Relaxed structures from a DFT study of SiH3SiH adsorbed on Co/Si-terminated CoSi2(110)

They can include metastable forms and reference structures, such as a clean host or a free molecule. Learned potentials proposed many of the starting structures, and made any amorphous part.

A slab (Co30H4Si62), relaxed in rev-vdW-DF2 with the first 54 atoms held:
96
Lattice="11.3475 0 0 -3.7825 10.6985 0 0 0 25" pbc="T T F"
Co 0 0 6
Si 6.935 0.446 6
Si 9.456 1.337 6
Co 5.043 1.783 6
Si 0.63 2.229 6
Si 3.152 3.12 6
Co -1.261 3.566 6
Si 5.674 4.012 6
Si 8.195 4.904 6
Co 3.783 5.349 6
Si -0.63 5.795 6
Si 1.891 6.687 6
Co -2.522 7.132 6
Si 4.413 7.578 6
Si 6.935 8.47 6
Co 2.522 8.915 6
Si -1.891 9.361 6
Si 0.63 10.253 6
Si 1.261 0.446 7.891
Co 8.195 0.892 7.891
Si 3.783 1.337 7.891
Si 6.304 2.229 7.891
Co 1.891 2.675 7.891
Si 8.826 3.12 7.891
Si 0 4.012 7.891
Co 6.935 4.458 7.891
Si 2.522 4.904 7.891
Si 5.043 5.795 7.891
Co 0.63 6.241 7.891
Si 7.565 6.687 7.891
Si -1.261 7.578 7.891
Co 5.674 8.024 7.891
Si 1.261 8.47 7.891
Si 3.782 9.361 7.891
Co -0.63 9.807 7.891
Si 6.304 10.253 7.891
Co 0 0 9.783
Si 6.935 0.446 9.783
Si 9.456 1.337 9.783
Co 5.043 1.783 9.783
Si 0.63 2.229 9.783
Si 3.152 3.12 9.783
Co -1.261 3.566 9.783
Si 5.674 4.012 9.783
Si 8.195 4.904 9.783
Co 3.783 5.349 9.783
Si -0.63 5.795 9.783
Si 1.891 6.687 9.783
Co -2.522 7.132 9.783
Si 4.413 7.578 9.783
Si 6.935 8.47 9.783
Co 2.522 8.915 9.783
Si -1.891 9.361 9.783
Si 0.63 10.253 9.783
Co 1.902 2.675 11.619
Co 6.94 4.474 11.647
Co 0.62 6.246 11.634
Si 1.243 0.454 11.693
Co 8.172 0.89 11.675
Si 3.799 1.349 11.705
Si 6.282 2.248 11.705
Si 8.825 3.134 11.679
Si 0.001 3.995 11.656
Si 2.526 4.908 11.705
Si 5.03 5.78 11.7
Si 7.604 6.683 11.71
Si -1.268 7.569 11.681
Co 5.689 8.021 11.714
Si 1.26 8.474 11.691
Si 3.768 9.353 11.695
Co -0.637 9.819 11.653
Si 6.301 10.274 11.663
Si 6.875 0.434 13.51
Si 9.507 1.365 13.485
Si 0.648 2.27 13.542
Co -1.257 3.587 13.527
Si -0.572 5.766 13.547
Si 4.335 7.541 13.492
Si 7.049 8.521 13.453
Co -0.01 0.049 13.601
Co 5.027 1.814 13.589
Si 3.074 3.088 13.559
Si 5.713 4.034 13.555
Si 8.205 4.906 13.563
Co 3.781 5.317 13.582
Si 1.844 6.64 13.568
Co 2.498 8.901 13.567
Si -1.781 9.404 13.562
Si 0.616 10.267 13.556
Co -2.494 7.167 13.671
H -1.211 6.933 14.601
Si -2.854 10.082 15.568
Si 8.223 7.757 15.882
H 6.859 7.406 16.411
H 1.552 0.303 16.586
H -2.156 7.153 16.86

A slab (Co30H4Si62), relaxed in rev-vdW-DF2 with the first 54 atoms held:
96
Lattice="11.3475 0 0 -3.7825 10.6985 0 0 0 25" pbc="T T F"
Co 0 0 6
Si 6.935 0.446 6
Si 9.456 1.337 6
Co 5.043 1.783 6
Si 0.63 2.229 6
Si 3.152 3.12 6
Co -1.261 3.566 6
Si 5.674 4.012 6
Si 8.195 4.904 6
Co 3.783 5.349 6
Si -0.63 5.795 6
Si 1.891 6.687 6
Co -2.522 7.132 6
Si 4.413 7.578 6
Si 6.935 8.47 6
Co 2.522 8.915 6
Si -1.891 9.361 6
Si 0.63 10.253 6
Si 1.261 0.446 7.891
Co 8.195 0.892 7.891
Si 3.783 1.337 7.891
Si 6.304 2.229 7.891
Co 1.891 2.675 7.891
Si 8.826 3.12 7.891
Si 0 4.012 7.891
Co 6.935 4.458 7.891
Si 2.522 4.904 7.891
Si 5.043 5.795 7.891
Co 0.63 6.241 7.891
Si 7.565 6.687 7.891
Si -1.261 7.578 7.891
Co 5.674 8.024 7.891
Si 1.261 8.47 7.891
Si 3.782 9.361 7.891
Co -0.63 9.807 7.891
Si 6.304 10.253 7.891
Co 0 0 9.783
Si 6.935 0.446 9.783
Si 9.456 1.337 9.783
Co 5.043 1.783 9.783
Si 0.63 2.229 9.783
Si 3.152 3.12 9.783
Co -1.261 3.566 9.783
Si 5.674 4.012 9.783
Si 8.195 4.904 9.783
Co 3.783 5.349 9.783
Si -0.63 5.795 9.783
Si 1.891 6.687 9.783
Co -2.522 7.132 9.783
Si 4.413 7.578 9.783
Si 6.935 8.47 9.783
Co 2.522 8.915 9.783
Si -1.891 9.361 9.783
Si 0.63 10.253 9.783
Co 1.871 2.69 11.619
Co 0.625 6.215 11.617
Co -0.614 9.821 11.646
Si 1.258 0.456 11.68
Co 8.188 0.901 11.684
Si 3.782 1.365 11.689
Si 6.299 2.237 11.672
Si 8.857 3.13 11.719
Si -0.037 4 11.747
Co 6.946 4.452 11.673
Si 2.539 4.908 11.709
Si 5.042 5.788 11.678
Si 7.59 6.698 11.681
Si -1.249 7.582 11.678
Co 5.676 8.022 11.672
Si 1.269 8.451 11.691
Si 3.778 9.361 11.673
Si 6.319 10.255 11.675
Si 9.497 1.319 13.489
Si 8.204 4.951 13.506
Si 4.377 7.563 13.524
Si 6.992 8.491 13.495
Co 2.524 8.916 13.543
Si -1.872 9.38 13.519
Si 0.674 10.314 13.507
Co 0.019 0.024 13.556
Co 5.069 1.853 13.554
Si 0.715 2.246 13.573
Si 3.115 3.103 13.556
Co 3.81 5.341 13.56
Si -0.559 5.834 13.566
Si 1.872 6.672 13.556
Co -2.478 7.14 13.559
Si 6.981 0.421 13.65
Co -1.262 3.567 13.736
Si 5.749 4.108 13.68
Si 6.679 2.322 15.2
H -0.763 3.752 15.174
Si 8.879 3.132 15.659
H 5.965 2.048 16.496
H 9.444 2.058 16.547
H 8.62 4.322 16.542

A slab (Co30H4Si62), relaxed in rev-vdW-DF2 with the first 54 atoms held:
96
Lattice="11.3475 0 0 -3.7825 10.6985 0 0 0 25" pbc="T T F"
Co 0 0 6
Si 6.935 0.446 6
Si 9.456 1.337 6
Co 5.043 1.783 6
Si 0.63 2.229 6
Si 3.152 3.12 6
Co -1.261 3.566 6
Si 5.674 4.012 6
Si 8.195 4.904 6
Co 3.783 5.349 6
Si -0.63 5.795 6
Si 1.891 6.687 6
Co -2.522 7.132 6
Si 4.413 7.578 6
Si 6.935 8.47 6
Co 2.522 8.915 6
Si -1.891 9.361 6
Si 0.63 10.253 6
Si 1.261 0.446 7.891
Co 8.195 0.892 7.891
Si 3.783 1.337 7.891
Si 6.304 2.229 7.891
Co 1.891 2.675 7.891
Si 8.826 3.12 7.891
Si 0 4.012 7.891
Co 6.935 4.458 7.891
Si 2.522 4.904 7.891
Si 5.043 5.795 7.891
Co 0.63 6.241 7.891
Si 7.565 6.687 7.891
Si -1.261 7.578 7.891
Co 5.674 8.024 7.891
Si 1.261 8.47 7.891
Si 3.782 9.361 7.891
Co -0.63 9.807 7.891
Si 6.304 10.253 7.891
Co 0 0 9.783
Si 6.935 0.446 9.783
Si 9.456 1.337 9.783
Co 5.043 1.783 9.783
Si 0.63 2.229 9.783
Si 3.152 3.12 9.783
Co -1.261 3.566 9.783
Si 5.674 4.012 9.783
Si 8.195 4.904 9.783
Co 3.783 5.349 9.783
Si -0.63 5.795 9.783
Si 1.891 6.687 9.783
Co -2.522 7.132 9.783
Si 4.413 7.578 9.783
Si 6.935 8.47 9.783
Co 2.522 8.915 9.783
Si -1.891 9.361 9.783
Si 0.63 10.253 9.783
Co 8.195 0.881 11.646
Co 1.891 2.681 11.639
Co 6.923 4.446 11.629
Co 0.64 6.241 11.637
Si 1.238 0.458 11.687
Si 3.786 1.351 11.695
Si 6.288 2.221 11.706
Si 8.825 3.128 11.679
Si -0.016 4.013 11.693
Si 2.533 4.905 11.697
Si 5.028 5.781 11.693
Si 7.571 6.662 11.664
Si -1.264 7.575 11.681
Co 5.685 8.016 11.677
Si 1.258 8.472 11.688
Si 3.77 9.356 11.705
Co -0.649 9.815 11.687
Si 6.295 10.243 11.672
Si 6.937 0.473 13.539
Si 0.616 2.249 13.517
Si 3.12 3.104 13.545
Si 5.705 4.038 13.543
Si -0.649 5.798 13.508
Si 1.876 6.68 13.541
Co 8.821 7.113 13.525
Si 4.384 7.56 13.5
Si -2.029 9.368 13.497
Si 0.653 10.277 13.508
Co 11.245 0.072 13.565
Si 9.372 1.374 13.605
Co 5.028 1.8 13.58
Co 10.06 3.572 13.559
Si 8.157 4.891 13.554
Co 3.771 5.336 13.579
Si 6.894 8.368 13.64
Co 2.498 8.913 13.567
Si 6.324 9.91 15.349
H 4.878 9.927 15.737
H -2.335 9.222 16.823
Si 7.753 9.923 17.213
H 0.507 0.636 17.582
H 7.132 9.242 18.39

A slab (Co30H4Si62), relaxed in rev-vdW-DF2 with the first 54 atoms held:
96
Lattice="11.3475 0 0 -3.7825 10.6985 0 0 0 25" pbc="T T F"
Co 0 0 6
Si 6.935 0.446 6
Si 9.456 1.337 6
Co 5.043 1.783 6
Si 0.63 2.229 6
Si 3.152 3.12 6
Co -1.261 3.566 6
Si 5.674 4.012 6
Si 8.195 4.904 6
Co 3.783 5.349 6
Si -0.63 5.795 6
Si 1.891 6.687 6
Co -2.522 7.132 6
Si 4.413 7.578 6
Si 6.935 8.47 6
Co 2.522 8.915 6
Si -1.891 9.361 6
Si 0.63 10.253 6
Si 1.261 0.446 7.891
Co 8.195 0.892 7.891
Si 3.783 1.337 7.891
Si 6.304 2.229 7.891
Co 1.891 2.675 7.891
Si 8.826 3.12 7.891
Si 0 4.012 7.891
Co 6.935 4.458 7.891
Si 2.522 4.904 7.891
Si 5.043 5.795 7.891
Co 0.63 6.241 7.891
Si 7.565 6.687 7.891
Si -1.261 7.578 7.891
Co 5.674 8.024 7.891
Si 1.261 8.47 7.891
Si 3.782 9.361 7.891
Co -0.63 9.807 7.891
Si 6.304 10.253 7.891
Co 0 0 9.783
Si 6.935 0.446 9.783
Si 9.456 1.337 9.783
Co 5.043 1.783 9.783
Si 0.63 2.229 9.783
Si 3.152 3.12 9.783
Co -1.261 3.566 9.783
Si 5.674 4.012 9.783
Si 8.195 4.904 9.783
Co 3.783 5.349 9.783
Si -0.63 5.795 9.783
Si 1.891 6.687 9.783
Co -2.522 7.132 9.783
Si 4.413 7.578 9.783
Si 6.935 8.47 9.783
Co 2.522 8.915 9.783
Si -1.891 9.361 9.783
Si 0.63 10.253 9.783
Co 8.214 0.876 11.619
Co 6.919 4.446 11.644
Co 5.68 8.049 11.617
Si 1.23 0.436 11.719
Si 3.786 1.331 11.67
Si 6.305 2.203 11.688
Co 1.897 2.666 11.683
Si 8.828 3.11 11.682
Si -0.017 4.008 11.676
Si 2.526 4.904 11.672
Si 5.035 5.813 11.691
Co 0.626 6.24 11.672
Si 7.555 6.684 11.679
Si -1.285 7.567 11.68
Si 1.262 8.473 11.677
Si 3.766 9.356 11.71
Co -0.641 9.813 11.676
Si 6.342 10.266 11.749
Si 0.592 2.248 13.491
Si 5.631 3.956 13.506
Si 8.173 4.883 13.523
Co 3.778 5.348 13.544
Si -0.69 5.773 13.493
Si 1.926 6.699 13.522
Si -1.9 9.314 13.505
Si 6.964 0.462 13.558
Si 9.368 1.319 13.575
Co 5.015 1.723 13.55
Co 10.065 3.541 13.559
Co 8.783 7.126 13.56
Si 4.434 7.591 13.556
Si 6.863 8.431 13.567
Co 2.497 8.918 13.558
Co 0.001 0 13.739
Si 3.1 3.144 13.65
Si 0.565 10.16 13.677
Si 3.418 1.237 15.201
H 7.076 10.513 15.179
Si 1.216 0.434 15.66
H 0.656 1.513 16.547
H 4.137 1.508 16.495
H -2.308 9.947 16.547
